Relaxed point defects in K2Sn2O3 (I213)

Each is one defect in a periodic cell, named by the atoms that it adds and removes. Nearby atoms may have rearranged, and its site needn't be the most stable one. Unless it was free, the lattice is the bulk crystal's, which may come from another functional.

O in place of one Sn atom (K16O25Sn15, charge -3, atomic moments summing to 0.7 μB), loosely relaxed in r2SCAN:
56
Lattice="-8.3605 -8.3605 0 -8.3605 0 -8.3605 0 -8.3605 -8.3605" pbc="T T T"
K -15.064 -15.075 -15.024
K -10.32 -10.477 -14.516
O -8.7 -8.409 -14.292
O -12.473 -10.449 -12.715
Sn -8.399 -12.569 -12.495
Sn -12.542 -8.383 -12.513
Sn -4.252 -8.4 -12.479
O -10.462 -12.74 -12.429
Sn -12.513 -12.493 -12.409
Sn -8.37 -8.436 -12.358
O -6.28 -8.224 -12.438
O -8.341 -10.548 -12.185
K -10.534 -10.525 -10.466
K -6.17 -10.395 -10.481
O -12.302 -8.339 -10.492
O -12.747 -12.414 -10.368
O -4.058 -8.392 -10.427
K -6.179 -6.323 -10.352
K -10.52 -6.155 -10.368
K -14.726 -10.174 -10.328
K -10.296 -14.717 -10.245
O -8.307 -14.185 -8.637
O -8.32 -6.215 -8.486
Sn -12.294 -8.335 -8.38
Sn -8.319 -8.308 -8.354
Sn -4.2 -8.32 -8.385
Sn -12.511 -4.229 -8.384
O -6.241 -8.444 -8.318
Sn -8.402 -4.181 -8.263
Sn -4.182 -4.199 -8.32
O -10.448 -3.968 -8.344
Sn -8.419 -12.287 -8.236
O -10.539 -12.205 -8.244
O -14.195 -8.741 -8.177
O -4.11 -6.274 -8.224
O -12.442 -6.249 -8.186
K -1.799 -6.29 -6.546
O -8.528 -8.381 -6.318
K -6.362 -6.357 -6.307
K -10.371 -6.21 -6.28
O -8.179 -12.618 -6.188
K -6.332 -10.39 -6.162
O -8.274 -4.18 -6.207
K -6.552 -1.88 -6.188
K -10.398 -10.486 -6.113
O -6.237 -8.248 -4.251
O -4.211 -2.099 -4.312
O -8.354 -10.487 -4.183
Sn -8.289 -8.44 -4.188
O -2.113 -4.339 -4.177
Sn -0.044 -4.164 -4.188
Sn -4.163 -4.158 -4.116
O -8.608 -8.398 -2.231
O -4.307 -4.165 -2.069
K -2.055 -2.054 -2.119
K -6.431 -6.752 -1.756

O in place of one Sn atom (K16O25Sn15, charge +1, atomic moments summing to 0.8 μB), loosely relaxed in r2SCAN:
56
Lattice="-8.3605 -8.3605 0 -8.3605 0 -8.3605 0 -8.3605 -8.3605" pbc="T T T"
K -14.926 -14.974 -15.105
K -10.321 -10.54 -14.632
O -10.516 -8.225 -13.089
O -12.451 -10.624 -12.832
O -6.526 -8.237 -12.732
Sn -4.44 -8.403 -12.625
O -10.402 -12.841 -12.471
Sn -12.456 -12.673 -12.477
O -8.481 -10.47 -12.435
Sn -12.324 -8.693 -12.434
Sn -8.491 -8.493 -12.05
O -4.132 -8.299 -10.588
K -10.526 -10.708 -10.467
K -6.156 -10.494 -10.533
O -12.143 -8.416 -10.502
O -12.664 -12.494 -10.44
K -6.226 -6.298 -10.425
K -10.493 -6.13 -10.433
K -10.406 -14.65 -10.293
K -14.549 -10.382 -10.306
O -8.105 -14.206 -8.921
O -6.27 -8.554 -8.452
Sn -4.233 -8.311 -8.525
O -8.369 -6.32 -8.532
O -10.404 -3.968 -8.456
Sn -12.268 -8.36 -8.366
Sn -12.454 -4.259 -8.427
Sn -4.18 -4.228 -8.388
Sn -8.467 -12.248 -8.266
O -14.188 -8.724 -8.283
Sn -8.299 -8.362 -8.336
O -12.387 -6.288 -8.287
O -4.208 -6.278 -8.263
Sn -8.389 -4.268 -8.335
O -8.833 -15.236 -8.222
O -10.5 -12.331 -8.243
K -6.286 -6.28 -6.431
O -8.173 -12.492 -6.278
K -6.176 -10.457 -6.3
O -8.389 -8.386 -6.274
K -10.347 -6.248 -6.327
K -2.078 -6.098 -6.337
O -8.263 -4.205 -6.281
K -6.444 -1.996 -6.291
K -10.394 -10.427 -6.083
O -5.834 -8.147 -4.501
O -4.333 -2.105 -4.353
Sn -7.979 -8.382 -4.282
Sn -8.337 -12.456 -4.229
Sn -8.376 -4.178 -4.228
Sn -4.106 -4.145 -4.156
O -2.034 -4.118 -4.161
O -8.157 -10.396 -3.999
K -2.16 -2.082 -2.215
O -4.306 -4.195 -2.119
K -6.019 -6.588 -1.964

K in place of one O atom (K17O23Sn16, charge +1), loosely relaxed in r2SCAN:
56
Lattice="-8.3605 -8.3605 0 -8.3605 0 -8.3605 0 -8.3605 -8.3605" pbc="T T T"
K -14.733 -14.696 -14.704
K -10.344 -10.464 -14.552
O -8.541 -8.365 -14.636
O -12.594 -10.435 -12.659
Sn -8.39 -12.501 -12.558
Sn -8.259 -8.373 -12.568
O -6.204 -8.177 -12.62
O -10.447 -12.629 -12.525
Sn -12.491 -12.48 -12.494
O -8.319 -10.439 -12.403
K -10.544 -10.543 -10.556
K -6.134 -10.47 -10.618
O -4.076 -8.377 -10.471
K -6.07 -6.251 -10.535
O -12.654 -12.547 -10.449
K -14.426 -10.485 -10.359
O -12.448 -8.348 -10.439
K -10.576 -6.162 -10.434
K -10.541 -14.55 -10.349
Sn -8.243 -8.334 -9.214
O -8.312 -14.651 -8.509
Sn -12.479 -12.618 -8.405
O -10.434 -12.461 -8.386
Sn -4.29 -8.35 -8.429
Sn -12.527 -8.292 -8.376
Sn -12.49 -4.19 -8.404
Sn -8.38 -12.589 -8.344
O -14.557 -8.547 -8.264
O -6.371 -8.514 -8.319
Sn -16.612 -8.359 -8.343
O -8.563 -6.474 -8.332
Sn -8.408 -4.388 -8.295
O -10.434 -4.037 -8.341
O -4.211 -6.302 -8.245
O -12.566 -6.236 -8.21
K -1.973 -6.268 -6.354
O -8.225 -12.448 -6.288
K -8.531 -8.354 -6.275
K -6.192 -6.221 -6.31
K -10.578 -6.004 -6.306
O -8.231 -4.302 -6.251
K -10.577 -10.724 -6.247
K -6.196 -10.497 -6.237
K -6.381 -2.033 -6.198
O -4.223 -2.126 -4.349
Sn -8.412 -12.335 -4.247
O -8.542 -10.249 -4.243
O -6.348 -8.195 -4.244
O -2.083 -4.309 -4.206
Sn -4.175 -0.069 -4.172
Sn -4.273 -8.382 -4.121
Sn -4.137 -4.169 -4.138
Sn -8.215 -8.396 -3.344
O -4.269 -4.175 -2.09
K -2.208 -2.191 -2.116
K -6.125 -6.256 -1.931

K in place of one O atom (K17O23Sn16, charge +3), loosely relaxed in r2SCAN:
56
Lattice="-8.3605 -8.3605 0 -8.3605 0 -8.3605 0 -8.3605 -8.3605" pbc="T T T"
Sn -16.577 -16.649 -16.646
K -14.673 -14.641 -14.683
K -10.387 -10.495 -14.555
O -8.558 -8.349 -14.617
O -10.453 -12.642 -12.56
O -12.627 -10.441 -12.647
Sn -8.193 -8.455 -12.604
O -6.184 -8.163 -12.638
Sn -12.496 -12.503 -12.501
O -8.298 -10.481 -12.473
K -10.575 -10.594 -10.593
K -6.134 -10.522 -10.604
O -12.636 -12.557 -10.455
O -4.058 -8.371 -10.459
K -6.08 -6.214 -10.543
K -10.647 -6.133 -10.471
O -12.409 -8.366 -10.438
K -10.573 -14.519 -10.314
K -14.423 -10.528 -10.348
Sn -8.382 -8.316 -9.296
O -8.303 -14.623 -8.452
O -6.498 -8.513 -8.545
Sn -12.485 -12.6 -8.41
O -10.445 -12.457 -8.359
Sn -12.519 -8.298 -8.385
Sn -4.369 -8.336 -8.449
O -8.636 -6.513 -8.437
Sn -12.484 -4.211 -8.398
Sn -8.399 -12.557 -8.329
O -14.565 -8.557 -8.302
Sn -8.423 -4.404 -8.304
O -10.434 -4.041 -8.317
O -12.57 -6.254 -8.222
O -4.246 -6.297 -8.247
O -8.221 -12.364 -6.28
K -6.098 -10.647 -6.276
K -8.046 -8.286 -6.283
K -2.017 -6.227 -6.344
K -10.584 -6.071 -6.328
O -8.213 -4.42 -6.264
K -10.561 -10.65 -6.234
K -6.04 -6.058 -6.241
K -6.306 -2.085 -6.229
O -4.205 -2.099 -4.332
Sn -8.416 -12.327 -4.241
O -8.591 -10.208 -4.169
O -2.071 -4.308 -4.215
Sn -8.405 -4.187 -4.221
Sn -4.143 -0.056 -4.153
Sn -4.333 -8.398 -4.092
Sn -4.119 -4.136 -4.132
O -6.463 -8.184 -4.036
Sn -8.327 -8.434 -3.261
O -4.259 -4.169 -2.085
K -2.272 -2.219 -2.064
K -6.131 -6.206 -1.931

K in place of one O atom (K17O23Sn16, charge -1), loosely relaxed in r2SCAN:
56
Lattice="-8.3605 -8.3605 0 -8.3605 0 -8.3605 0 -8.3605 -8.3605" pbc="T T T"
K -14.774 -14.783 -14.744
O -8.435 -8.359 -14.634
K -10.319 -10.444 -14.549
O -12.611 -10.437 -12.675
O -10.457 -12.62 -12.559
O -6.261 -8.176 -12.607
Sn -12.491 -12.478 -12.501
Sn -8.397 -12.482 -12.548
Sn -4.228 -8.394 -12.517
Sn -8.356 -8.322 -12.544
O -8.369 -10.416 -12.364
K -6.177 -10.436 -10.611
K -10.537 -10.5 -10.538
O -4.149 -8.38 -10.451
O -12.501 -8.335 -10.463
K -6.075 -6.244 -10.545
K -10.543 -14.586 -10.378
O -12.62 -12.55 -10.45
K -10.555 -6.207 -10.416
K -14.422 -10.503 -10.323
Sn -8.217 -8.323 -9.209
O -8.366 -14.682 -8.57
Sn -12.458 -12.614 -8.4
O -10.424 -12.468 -8.375
Sn -4.292 -8.359 -8.397
Sn -12.584 -8.333 -8.393
Sn -12.495 -4.219 -8.398
Sn -8.359 -0.056 -8.367
Sn -8.366 -12.619 -8.346
O -14.619 -8.568 -8.277
Sn -8.404 -4.372 -8.283
O -10.443 -4.045 -8.336
O -6.342 -8.553 -8.176
O -8.532 -6.437 -8.221
O -12.562 -6.267 -8.215
O -4.217 -6.297 -8.231
K -1.936 -6.289 -6.365
O -8.217 -12.599 -6.284
K -10.521 -10.63 -6.264
K -8.258 -8.295 -6.262
K -10.535 -6.089 -6.295
K -6.168 -6.141 -6.306
K -6.216 -10.553 -6.243
O -8.213 -4.195 -6.245
K -6.424 -1.962 -6.165
O -8.491 -10.283 -4.415
O -6.327 -8.127 -4.366
Sn -8.399 -12.341 -4.257
O -4.219 -2.098 -4.344
Sn -4.288 -8.371 -4.154
O -2.08 -4.285 -4.185
Sn -4.124 -4.142 -4.135
Sn -8.189 -8.45 -3.323
O -4.274 -4.176 -2.087
K -2.191 -2.148 -2.112
K -6.168 -6.302 -1.953

K in place of one O atom (K17O23Sn16, charge +2, atomic moments summing to 0.6 μB), relaxed in r2SCAN:
56
Lattice="-8.3605 -8.3605 0 -8.3605 0 -8.3605 0 -8.3605 -8.3605" pbc="T T T"
K -14.712 -14.673 -14.687
K -10.369 -10.481 -14.556
O -8.547 -8.349 -14.603
O -12.605 -10.439 -12.655
Sn -8.402 -12.533 -12.565
Sn -8.235 -8.422 -12.574
O -6.205 -8.178 -12.591
O -10.454 -12.644 -12.544
Sn -12.499 -12.491 -12.497
O -8.315 -10.468 -12.438
K -10.564 -10.575 -10.571
K -6.13 -10.497 -10.616
O -4.059 -8.371 -10.462
K -6.076 -6.226 -10.527
O -12.645 -12.554 -10.45
O -12.445 -8.366 -10.438
K -10.621 -6.143 -10.45
K -10.551 -14.541 -10.339
K -14.416 -10.51 -10.341
Sn -8.3 -8.327 -9.25
O -8.316 -14.648 -8.485
Sn -12.477 -12.612 -8.405
O -10.435 -12.448 -8.374
O -6.428 -8.501 -8.418
Sn -12.536 -8.289 -8.38
Sn -4.317 -8.347 -8.435
O -8.606 -6.491 -8.418
Sn -12.493 -4.194 -8.402
Sn -8.386 -12.585 -8.336
O -14.571 -8.548 -8.277
Sn -16.611 -8.336 -8.297
Sn -8.417 -4.392 -8.299
O -10.437 -4.04 -8.326
O -4.214 -6.303 -8.241
O -12.579 -6.239 -8.219
O -8.216 -12.433 -6.284
K -6.162 -10.542 -6.251
K -8.334 -8.269 -6.284
K -1.99 -6.239 -6.343
K -6.093 -6.149 -6.264
K -10.604 -6.031 -6.315
O -8.225 -4.388 -6.254
K -10.566 -10.682 -6.239
K -6.351 -2.065 -6.206
O -8.549 -10.226 -4.256
O -4.213 -2.109 -4.34
Sn -8.406 -12.327 -4.247
O -6.381 -8.184 -4.209
O -2.07 -4.298 -4.208
Sn -4.168 -0.059 -4.159
Sn -4.285 -8.39 -4.112
Sn -4.121 -4.149 -4.135
Sn -8.228 -8.433 -3.321
O -4.265 -4.168 -2.089
K -2.228 -2.202 -2.099
K -6.129 -6.236 -1.93

K in place of one Sn atom (K17O24Sn15, charge -1), loosely relaxed in r2SCAN:
56
Lattice="-8.3605 -8.3605 0 -8.3605 0 -8.3605 0 -8.3605 -8.3605" pbc="T T T"
K -14.926 -14.924 -14.927
K -10.368 -10.528 -14.468
O -8.652 -8.418 -14.405
O -12.548 -10.457 -12.704
Sn -8.391 -12.537 -12.568
O -10.459 -12.708 -12.549
Sn -12.513 -12.514 -12.507
Sn -12.558 -8.389 -12.533
Sn -8.344 -8.435 -12.451
Sn -4.225 -8.4 -12.506
O -6.254 -8.219 -12.497
O -8.33 -10.524 -12.257
O -12.69 -12.547 -10.454
K -10.507 -10.507 -10.506
K -14.465 -10.369 -10.529
K -6.193 -10.384 -10.499
O -12.273 -8.331 -10.521
K -10.527 -14.464 -10.364
O -3.97 -8.379 -10.448
K -6.205 -6.343 -10.394
K -10.498 -6.19 -10.379
O -8.413 -14.389 -8.659
O -8.31 -6.219 -8.474
Sn -12.531 -12.568 -8.39
O -14.407 -8.661 -8.416
Sn -12.453 -8.348 -8.434
Sn -4.189 -8.313 -8.402
Sn -12.509 -4.23 -8.4
O -10.45 -3.968 -8.368
Sn -8.428 -12.438 -8.336
O -10.519 -12.26 -8.323
O -6.234 -8.459 -8.334
Sn -8.302 -8.292 -8.303
Sn -8.399 -4.174 -8.306
O -12.485 -6.26 -8.217
O -4.134 -6.271 -8.22
K -1.898 -6.22 -6.427
O -8.219 -12.499 -6.251
K -6.318 -6.315 -6.324
K -10.396 -6.211 -6.341
O -8.224 -4.145 -6.266
K -10.384 -10.496 -6.185
K -6.341 -10.393 -6.207
O -8.479 -8.337 -6.232
K -6.429 -1.905 -6.221
O -4.193 -2.104 -4.325
Sn -8.402 -12.507 -4.225
Sn -8.303 -8.399 -4.186
O -6.26 -8.218 -4.158
O -2.107 -4.326 -4.189
Sn -4.164 -4.164 -4.155
O -8.372 -10.448 -3.961
K -2.247 -2.25 -2.246
O -4.319 -4.19 -2.101
K -6.218 -6.429 -1.905
K -0.208 -0.199 -0.21

Sn in place of one O atom (K16O23Sn17, charge +2), loosely relaxed in r2SCAN:
56
Lattice="-8.3605 -8.3605 0 -8.3605 0 -8.3605 0 -8.3605 -8.3605" pbc="T T T"
Sn -8.353 -8.351 -16.571
K -14.766 -14.749 -14.632
K -10.472 -10.44 -14.573
O -8.52 -8.238 -14.521
O -8.238 -10.676 -12.78
O -12.754 -10.37 -12.676
O -10.563 -12.545 -12.642
Sn -8.535 -12.656 -12.457
Sn -12.615 -12.414 -12.47
Sn -8.292 -8.597 -12.547
O -6.259 -8.317 -12.491
K -10.564 -10.445 -10.557
K -6.143 -10.412 -10.571
O -12.809 -8.26 -10.571
O -3.908 -8.429 -10.507
K -6.05 -6.34 -10.49
K -10.561 -6.207 -10.452
K -10.472 -14.592 -10.417
O -12.6 -12.488 -10.436
K -14.476 -10.661 -10.081
O -8.295 -6.263 -8.974
Sn -8.2 -8.267 -8.562
O -8.356 -14.669 -8.501
O -10.284 -12.28 -8.489
Sn -4.093 -8.358 -8.476
Sn -12.673 -8.229 -8.506
Sn -12.284 -12.602 -8.419
O -6.165 -8.393 -8.447
Sn -8.274 -12.619 -8.317
O -3.882 -6.302 -8.338
O -12.783 -6.186 -8.289
O -14.659 -8.599 -8.215
O -10.445 -4.183 -8.235
Sn -8.433 -4.452 -8.057
K -5.746 -6.136 -6.525
O -8.191 -12.544 -6.254
K -6.333 -10.406 -6.306
K -1.915 -6.183 -6.314
K -11.097 -5.992 -6.268
K -10.339 -10.529 -6.228
K -6.209 -2.05 -6.206
O -8.342 -5.324 -6.051
Sn -8.45 -7.447 -5.725
O -6.544 -7.986 -4.74
O -4.083 -2.101 -4.398
Sn -8.347 -12.467 -4.215
O -8.397 -10.393 -4.203
Sn -4.363 -8.34 -4.225
O -2.029 -4.349 -4.17
Sn -4.067 -4.129 -4.155
Sn -4.199 -0.071 -4.172
Sn -7.989 -8.656 -3.264
O -4.236 -4.109 -2.109
K -2.151 -2.258 -2.106
K -6.22 -6.132 -1.99
Sn -4.17 -4.145 -0.075

Sn in place of one O atom (K16O23Sn17, charge -2), loosely relaxed in r2SCAN:
56
Lattice="-8.3605 -8.3605 0 -8.3605 0 -8.3605 0 -8.3605 -8.3605" pbc="T T T"
Sn -16.709 -16.701 -16.708
K -14.745 -14.745 -14.695
K -10.34 -10.43 -14.583
O -8.471 -8.34 -14.621
O -12.414 -10.409 -12.624
Sn -8.371 -8.39 -12.553
Sn -12.489 -12.441 -12.47
O -6.326 -8.251 -12.494
Sn -8.342 -4.296 -12.544
O -10.44 -12.641 -12.42
O -8.399 -10.455 -12.398
Sn -12.427 -8.357 -12.439
K -6.226 -10.343 -10.582
K -10.434 -14.629 -10.46
K -10.441 -10.497 -10.472
O -3.942 -8.403 -10.532
K -6.088 -6.411 -10.477
O -12.719 -12.587 -10.45
K -14.361 -10.379 -10.355
O -12.305 -8.341 -10.375
K -10.443 -6.206 -10.341
O -8.09 -6.077 -8.75
Sn -8.231 -8.238 -8.572
O -10.448 -3.987 -8.551
O -8.328 -14.63 -8.509
O -10.423 -12.488 -8.487
Sn -4.124 -8.408 -8.468
O -6.144 -8.565 -8.369
O -14.657 -8.475 -8.355
Sn -4.115 -4.332 -8.429
Sn -8.348 -4.093 -8.401
Sn -8.366 -12.588 -8.32
Sn -12.566 -8.267 -8.315
O -4.059 -6.36 -8.253
O -12.639 -6.185 -8.243
K -6.362 -6.379 -6.367
K -10.727 -5.561 -6.382
O -8.272 -12.598 -6.263
K -10.667 -11.045 -6.252
K -1.972 -6.279 -6.348
O -8.317 -4.041 -6.326
K -6.403 -1.967 -6.205
K -6.369 -10.335 -6.14
Sn -9.358 -8.26 -6.09
O -4.277 -2.145 -4.377
Sn -8.39 -4.144 -4.267
O -6.069 -8.219 -4.225
Sn -4.224 -0.057 -4.239
O -2.087 -4.337 -4.087
Sn -4.165 -4.197 -4.141
Sn -8.087 -8.559 -3.757
O -7.968 -10.725 -3.731
K -2.089 -2.151 -2.276
O -4.443 -4.171 -2.132
K -6.173 -6.37 -1.986
Sn -4.166 -4.129 -0.124

Sn in place of one O atom (K16O23Sn17, charge +1, atomic moments summing to 0.6 μB), loosely relaxed in r2SCAN:
56
Lattice="-8.3605 -8.3605 0 -8.3605 0 -8.3605 0 -8.3605 -8.3605" pbc="T T T"
Sn -8.378 -8.4 -16.55
K -14.703 -14.781 -14.655
K -10.389 -10.451 -14.564
O -8.459 -8.227 -14.479
O -10.438 -12.643 -12.716
O -12.597 -10.425 -12.717
Sn -12.475 -12.49 -12.596
Sn -8.449 -4.341 -12.61
Sn -8.278 -8.405 -12.467
O -6.226 -8.229 -12.472
O -8.319 -10.471 -12.389
O -12.528 -12.61 -10.56
K -10.44 -10.465 -10.609
K -10.421 -14.591 -10.526
K -6.216 -10.371 -10.508
O -12.524 -8.395 -10.492
O -3.947 -8.432 -10.465
K -6.136 -6.325 -10.448
K -10.582 -6.25 -10.392
K -14.271 -10.622 -10.292
O -8.38 -14.738 -8.611
O -10.25 -12.301 -8.551
O -8.349 -6.154 -8.635
Sn -12.243 -12.57 -8.538
Sn -12.642 -8.328 -8.424
O -6.191 -8.348 -8.424
Sn -4.116 -8.312 -8.429
O -10.581 -4.069 -8.36
Sn -8.525 -4.096 -8.427
Sn -8.261 -12.701 -8.341
O -14.673 -8.612 -8.33
O -12.694 -6.277 -8.266
O -3.925 -6.259 -8.347
Sn -8.201 -8.14 -8.197
K -6.022 -5.763 -6.804
K -10.68 -6.037 -6.478
K -2.001 -6.266 -6.351
O -8.197 -3.99 -6.411
O -8.254 -12.751 -6.291
K -10.381 -10.565 -6.23
K -6.359 -10.488 -6.228
K -6.319 -1.965 -6.157
Sn -8.094 -7.327 -5.207
O -8.434 -10.657 -4.376
Sn -8.386 -4.149 -4.365
O -4.143 -2.121 -4.347
Sn -4.36 -8.393 -4.164
O -2.15 -4.468 -4.189
Sn -4.189 -4.176 -4.187
O -6.517 -8.368 -4.136
Sn -4.179 -0.069 -4.145
Sn -8.342 -9.055 -3.144
O -4.408 -4.235 -2.142
K -2.417 -2.346 -2.105
K -6.261 -6.363 -2.034
Sn -4.292 -4.232 -0.09

Sn in place of one O atom (K16O23Sn17, charge -1, atomic moments summing to 0.6 μB), loosely relaxed in r2SCAN:
56
Lattice="-8.3605 -8.3605 0 -8.3605 0 -8.3605 0 -8.3605 -8.3605" pbc="T T T"
Sn -16.71 -16.697 -16.702
K -14.745 -14.732 -14.69
K -10.341 -10.446 -14.583
O -8.485 -8.352 -14.623
O -12.417 -10.416 -12.629
Sn -8.369 -8.395 -12.558
Sn -8.358 -4.254 -12.552
Sn -12.484 -12.45 -12.48
O -6.327 -8.247 -12.493
O -10.436 -12.676 -12.437
O -8.386 -10.466 -12.413
Sn -12.422 -8.364 -12.441
K -6.216 -10.352 -10.577
O -12.705 -12.586 -10.46
K -10.442 -10.499 -10.481
O -3.95 -8.39 -10.526
K -6.078 -6.375 -10.493
K -10.437 -14.62 -10.429
K -14.368 -10.406 -10.352
O -12.318 -8.345 -10.383
K -10.476 -6.194 -10.355
O -8.126 -6.113 -8.771
Sn -8.189 -8.229 -8.691
O -8.325 -14.625 -8.484
O -10.421 -12.465 -8.477
Sn -4.118 -8.391 -8.469
O -10.448 -4.004 -8.51
Sn -12.473 -12.683 -8.441
O -14.661 -8.484 -8.355
O -6.143 -8.539 -8.372
Sn -8.362 -4.119 -8.383
Sn -8.367 -12.582 -8.32
Sn -12.581 -8.281 -8.327
O -4.063 -6.346 -8.241
O -12.632 -6.199 -8.239
K -6.312 -6.382 -6.377
K -10.725 -5.639 -6.376
O -8.282 -12.517 -6.261
K -10.697 -11.022 -6.254
K -1.974 -6.275 -6.339
O -8.316 -4.15 -6.315
K -6.314 -10.339 -6.15
K -6.399 -1.981 -6.208
Sn -9.335 -8.306 -6.117
O -4.267 -2.129 -4.368
Sn -8.389 -4.147 -4.254
O -6.071 -8.218 -4.237
Sn -4.242 -0.047 -4.225
O -2.089 -4.311 -4.1
Sn -4.167 -4.18 -4.13
O -8.029 -10.657 -3.732
Sn -8.054 -8.542 -3.698
K -2.114 -2.145 -2.248
O -4.425 -4.166 -2.119
K -6.165 -6.358 -1.976
Sn -4.167 -4.142 -0.11

Sn in place of one O atom (K16O23Sn17, charge +3, atomic moments summing to 0.7 μB), loosely relaxed in r2SCAN:
56
Lattice="-8.3605 -8.3605 0 -8.3605 0 -8.3605 0 -8.3605 -8.3605" pbc="T T T"
K -14.652 -14.636 -14.619
O -8.478 -8.384 -14.646
K -10.369 -10.433 -14.522
Sn -16.709 -12.558 -12.558
O -12.615 -10.351 -12.644
Sn -8.186 -8.412 -12.604
O -6.162 -8.209 -12.581
Sn -8.417 -12.476 -12.51
O -10.465 -12.504 -12.362
Sn -12.529 -12.368 -12.373
O -8.269 -10.431 -12.377
K -6.031 -10.51 -10.671
K -5.913 -6.237 -10.565
K -10.523 -10.509 -10.48
O -3.938 -8.376 -10.513
K -14.541 -10.393 -10.389
O -12.399 -8.294 -10.408
K -10.552 -6.16 -10.435
K -10.462 -14.522 -10.347
O -12.711 -12.377 -10.349
Sn -8.024 -8.398 -9.212
O -8.224 -14.659 -8.506
Sn -4.13 -8.327 -8.473
O -10.368 -12.474 -8.39
O -6.218 -8.447 -8.367
Sn -12.489 -8.112 -8.405
Sn -12.427 -12.602 -8.34
Sn -8.322 -12.596 -8.297
Sn -16.488 -8.321 -8.296
O -4.135 -6.291 -8.296
O -10.453 -3.995 -8.347
Sn -8.483 -4.47 -8.221
O -14.414 -8.607 -8.147
O -8.845 -6.664 -8.125
O -12.645 -6.131 -8.148
Sn -9.767 -8.267 -7.059
K -6.28 -6.349 -6.353
K -1.965 -6.292 -6.365
O -8.187 -12.571 -6.238
K -6.32 -10.387 -6.229
O -8.333 -4.243 -6.218
K -6.304 -2.148 -6.175
K -10.494 -11.049 -6.093
K -10.814 -5.599 -6.12
O -4.144 -2.173 -4.339
O -6.355 -8.173 -4.202
Sn -4.119 -0.119 -4.198
O -8.38 -10.463 -4.072
Sn -4.258 -8.333 -4.112
O -2.041 -4.444 -4.141
Sn -4.108 -4.238 -4.143
Sn -8.346 -8.458 -3.984
K -2.14 -2.232 -2.155
K -6.204 -6.23 -2.051
O -4.276 -4.236 -2.11
Sn -4.166 -4.095 -0.091

Sn in place of one K atom (K15O24Sn17, charge +1), loosely relaxed in r2SCAN:
56
Lattice="-8.3605 -8.3605 0 -8.3605 0 -8.3605 0 -8.3605 -8.3605" pbc="T T T"
Sn -15.098 -14.648 -14.853
K -10.48 -10.563 -14.567
O -8.232 -7.916 -14.613
O -12.58 -10.49 -12.721
O -10.482 -12.713 -12.566
Sn -8.446 -12.45 -12.601
O -8.476 -10.378 -12.552
Sn -12.539 -12.541 -12.479
Sn -12.589 -8.445 -12.516
Sn -4.285 -8.352 -12.467
Sn -8.358 -8.34 -12.507
O -6.338 -8.231 -12.357
K -10.563 -10.541 -10.539
K -14.559 -10.433 -10.549
K -6.229 -10.365 -10.511
O -12.438 -8.456 -10.469
K -10.565 -14.56 -10.419
O -12.643 -12.541 -10.415
O -4.027 -8.347 -10.423
K -10.575 -6.207 -10.389
K -6.221 -6.312 -10.331
O -8.397 -6.257 -8.515
O -7.954 -14.549 -8.395
Sn -12.5 -12.59 -8.377
O -14.697 -8.586 -8.423
O -6.313 -8.516 -8.35
Sn -12.618 -8.351 -8.429
Sn -4.262 -8.322 -8.385
O -12.528 -6.315 -8.391
Sn -12.563 -4.267 -8.41
Sn -8.332 -16.633 -8.34
O -10.414 -12.539 -8.311
Sn -8.396 -12.485 -8.288
Sn -8.359 -8.309 -8.317
Sn -8.466 -4.211 -8.311
O -10.516 -4.019 -8.325
O -4.221 -6.272 -8.188
K -10.464 -6.219 -6.351
O -8.568 -8.355 -6.269
K -6.383 -6.329 -6.337
K -2.154 -6.199 -6.279
O -8.238 -4.181 -6.271
O -8.121 -12.885 -6.22
K -10.469 -10.473 -6.17
K -6.335 -10.404 -6.203
K -6.345 -2.003 -6.185
O -4.22 -2.051 -4.334
O -8.346 -10.506 -4.151
Sn -8.32 -8.441 -4.237
O -6.276 -8.235 -4.231
O -2.126 -4.304 -4.237
Sn -0.084 -4.182 -4.136
Sn -4.188 -4.1 -4.141
K -2.218 -2.148 -2.152
K -6.13 -6.343 -2.141
O -4.339 -4.115 -2.097
